Relaxed structures from a DFT study of interstitial H in InGaAs2 (P-4m2); In and Ga in alternate (001) planes (the real alloy is mostly random)

They can include metastable forms, forms that only their symmetry keeps from distorting, and reference structures, such as a clean host or a free molecule. Many lattices were held, and may come from another functional. Learned potentials proposed many of the starting structures, and made any amorphous part.

A supercell with the defect (32 As, 16 Ga, 1 H and 16 In atoms, charge +1), relaxed in r2SCAN:
65
Lattice="8.306 -8.306 0 8.306 8.306 0 0 0 11.8449" pbc="T T T"
As 7.922 -2.079 1.355
As 8.316 -6.235 1.61
As 4.067 -2.067 1.576
As 12.564 -2.066 1.554
As 4.173 2.072 1.597
As 8.316 2.093 1.613
As 12.479 2.1 1.602
As 8.312 6.236 1.583
H 9.117 -2.056 2.323
Ga 2.104 2.044 2.94
Ga 10.408 2.092 2.945
Ga 6.238 -6.24 2.972
Ga 6.063 -2.089 2.989
Ga 6.237 2.068 2.972
Ga 6.294 6.217 2.976
Ga 10.346 6.218 2.966
Ga 10.849 -2.078 3.25
As 6.227 -4.162 4.327
As 10.398 -4.196 4.349
As 2.076 -0.011 4.327
As 6.229 -0.013 4.323
As 14.546 -0.011 4.328
As 6.24 4.141 4.332
As 10.383 4.145 4.331
As 10.395 0.033 4.359
In 8.312 -8.291 5.931
In 4.152 -4.139 5.93
In 8.295 -4.117 5.935
In 4.152 0.006 5.923
In 8.29 -0.004 5.941
In 8.313 4.164 5.934
In 12.496 0.022 5.958
In 4.183 4.152 5.955
As 8.301 -6.21 7.511
As 4.149 -2.067 7.521
As 8.311 -2.066 7.538
As 12.465 -2.069 7.53
As 4.143 2.074 7.519
As 8.303 2.081 7.519
As 12.449 2.096 7.527
As 8.306 6.24 7.522
Ga 6.222 -2.087 8.877
Ga 10.39 -2.085 8.888
Ga 2.068 2.062 8.874
Ga 6.218 2.073 8.866
Ga 10.375 2.064 8.884
Ga 14.528 2.06 8.867
Ga 6.237 6.218 8.89
Ga 10.379 6.219 8.88
As 6.206 -4.174 10.222
As 10.398 -4.167 10.238
As 2.067 -0.008 10.236
As 6.202 0.003 10.217
As 10.392 -0.013 10.249
As 14.538 -0.006 10.24
As 6.233 4.138 10.242
As 10.376 4.139 10.238
In 8.306 -8.296 11.838
In 8.299 -4.248 11.772
In 4.138 0.015 11.829
In 8.282 0.107 11.776
In 12.469 0.054 11.838
In 4.161 4.13 11.84
In 8.308 4.16 11.841
In 12.447 4.162 11.832

A supercell with the defect (32 As, 16 Ga, 1 H and 16 In atoms, charge +1), relaxed in HSE06:
65
Lattice="8.306 -8.306 0 8.306 8.306 0 0 0 11.8449" pbc="T T T"
As 7.922 -2.078 1.353
As 12.568 -2.069 1.549
As 8.316 -6.235 1.607
As 4.069 -2.067 1.57
As 4.172 2.072 1.592
As 8.315 2.092 1.609
As 12.476 2.097 1.596
As 8.315 6.236 1.578
H 9.11 -2.054 2.324
Ga 2.104 2.042 2.941
Ga 10.408 2.091 2.946
Ga 6.064 -2.087 2.989
Ga 6.237 2.069 2.97
Ga 14.543 2.067 2.969
Ga 6.297 6.216 2.974
Ga 10.349 6.218 2.965
Ga 10.867 -2.081 3.261
As 6.227 -4.162 4.329
As 2.076 -0.012 4.331
As 6.228 -0.011 4.326
As 14.546 -0.01 4.331
As 6.239 4.142 4.336
As 10.383 4.145 4.334
As 10.402 -4.2 4.359
As 10.397 0.033 4.367
In 8.311 -8.292 5.93
In 4.152 -4.14 5.929
In 8.293 -4.118 5.935
In 4.153 0.006 5.923
In 8.288 -0.007 5.941
In 8.312 4.164 5.933
In 12.498 0.023 5.96
In 4.185 4.149 5.961
As 8.301 -6.211 7.507
As 4.149 -2.067 7.516
As 8.309 -2.067 7.535
As 12.465 -2.068 7.527
As 4.144 2.072 7.519
As 8.304 2.081 7.513
As 12.451 2.097 7.525
As 8.305 6.24 7.517
Ga 6.221 -2.086 8.878
Ga 10.388 -2.084 8.886
Ga 2.067 2.064 8.874
Ga 6.22 2.073 8.867
Ga 10.376 2.065 8.883
Ga 14.53 2.062 8.868
Ga 6.236 6.219 8.888
Ga 10.378 6.22 8.879
As 6.205 -4.173 10.228
As 10.396 -4.164 10.242
As 2.065 -0.007 10.239
As 6.2 0.004 10.221
As 14.537 -0.005 10.243
As 6.234 4.14 10.245
As 10.374 4.141 10.241
As 10.39 -0.012 10.253
In 8.305 -8.297 11.837
In 8.297 -4.249 11.773
In 4.136 0.015 11.827
In 12.468 0.049 11.836
In 8.28 0.106 11.777
In 4.16 4.127 11.836
In 8.308 4.16 11.84
In 12.444 4.16 11.832

A supercell with the defect (32 As, 16 Ga, 1 H and 16 In atoms, charge +1), relaxed in PBEsol:
65
Lattice="8.306 -8.306 0 8.306 8.306 0 0 0 11.8449" pbc="T T T"
As 7.917 -2.079 1.35
As 8.318 -6.237 1.61
As 4.067 -2.064 1.574
As 12.569 -2.066 1.551
As 4.173 2.074 1.595
As 8.315 2.096 1.613
As 12.479 2.104 1.602
As 8.312 6.238 1.579
H 9.122 -2.045 2.343
Ga 2.105 2.037 2.939
Ga 10.407 2.089 2.945
Ga 6.064 -2.092 2.989
Ga 6.236 2.066 2.97
Ga 14.545 2.064 2.97
Ga 6.295 6.212 2.973
Ga 10.346 6.213 2.964
Ga 10.856 -2.084 3.254
As 6.228 -4.165 4.328
As 2.078 -0.017 4.328
As 6.229 -0.014 4.322
As 14.548 -0.014 4.326
As 6.239 4.139 4.332
As 10.382 4.143 4.332
As 10.395 -4.206 4.353
As 10.394 0.033 4.362
In 8.313 -8.29 5.93
In 4.152 -4.136 5.927
In 8.294 -4.111 5.938
In 4.155 0.008 5.923
In 8.288 0 5.94
In 8.311 4.166 5.934
In 12.499 0.027 5.954
In 4.181 4.157 5.953
As 8.3 -6.208 7.51
As 4.15 -2.065 7.521
As 8.309 -2.059 7.54
As 12.465 -2.063 7.527
As 4.142 2.077 7.518
As 8.304 2.085 7.519
As 12.45 2.101 7.527
As 8.306 6.244 7.522
Ga 6.222 -2.09 8.88
Ga 10.39 -2.086 8.886
Ga 2.066 2.059 8.872
Ga 6.218 2.071 8.864
Ga 10.376 2.06 8.884
Ga 14.529 2.057 8.868
Ga 6.235 6.215 8.887
Ga 10.379 6.215 8.879
As 6.208 -4.175 10.226
As 10.398 -4.168 10.235
As 2.066 -0.011 10.235
As 6.2 0.002 10.217
As 14.534 -0.01 10.241
As 6.234 4.136 10.241
As 10.376 4.137 10.238
As 10.391 -0.015 10.251
In 8.304 -8.295 11.834
In 8.305 -4.249 11.775
In 4.141 -4.142 11.831
In 4.137 0.017 11.827
In 8.279 0.107 11.778
In 12.467 0.056 11.841
In 4.16 4.131 11.835
In 8.308 4.161 11.839

A supercell with the defect (32 As, 16 Ga, 1 H and 16 In atoms, charge +1), relaxed in RPBE:
65
Lattice="8.306 -8.306 0 8.306 8.306 0 0 0 11.8449" pbc="T T T"
As 7.922 -2.076 1.353
As 12.564 -2.062 1.541
As 8.318 -6.24 1.615
As 4.066 -2.062 1.575
As 4.175 2.074 1.596
As 8.316 2.099 1.618
As 12.48 2.105 1.604
As 8.311 6.238 1.58
H 9.119 -2.044 2.343
Ga 2.107 2.032 2.94
Ga 10.408 2.088 2.946
Ga 6.064 -2.093 2.993
Ga 6.236 2.065 2.972
Ga 14.545 2.06 2.973
Ga 6.288 6.209 2.969
Ga 10.344 6.211 2.967
Ga 10.851 -2.084 3.248
As 6.229 -4.167 4.327
As 10.385 -4.207 4.344
As 2.077 -0.019 4.329
As 6.232 -0.015 4.322
As 14.542 -0.018 4.324
As 6.232 4.139 4.332
As 10.381 4.141 4.333
As 10.386 0.033 4.358
In 8.309 -8.288 5.929
In 4.153 -4.134 5.928
In 8.291 -4.105 5.939
In 4.156 0.009 5.922
In 8.287 0.003 5.946
In 8.308 4.169 5.931
In 12.491 0.032 5.953
In 4.17 4.157 5.95
As 8.301 -6.205 7.508
As 4.152 -2.064 7.523
As 8.31 -2.057 7.545
As 12.464 -2.063 7.525
As 4.142 2.077 7.519
As 8.304 2.089 7.519
As 12.452 2.103 7.529
As 8.305 6.244 7.522
Ga 6.222 -2.092 8.884
Ga 10.392 -2.089 8.886
Ga 2.066 2.057 8.872
Ga 6.218 2.07 8.864
Ga 10.377 2.059 8.882
Ga 14.533 2.057 8.868
Ga 6.234 6.213 8.886
Ga 10.38 6.213 8.879
As 6.213 -4.178 10.229
As 10.4 -4.17 10.233
As 2.067 -0.013 10.234
As 6.206 0.001 10.218
As 10.396 -0.016 10.247
As 14.539 -0.011 10.237
As 6.234 4.135 10.241
As 10.378 4.135 10.237
In 8.306 -8.295 11.835
In 8.312 -4.251 11.782
In 4.144 -4.139 11.832
In 4.139 0.018 11.826
In 8.291 0.116 11.778
In 12.471 0.064 11.835
In 4.159 4.13 11.836
In 8.309 4.162 11.838
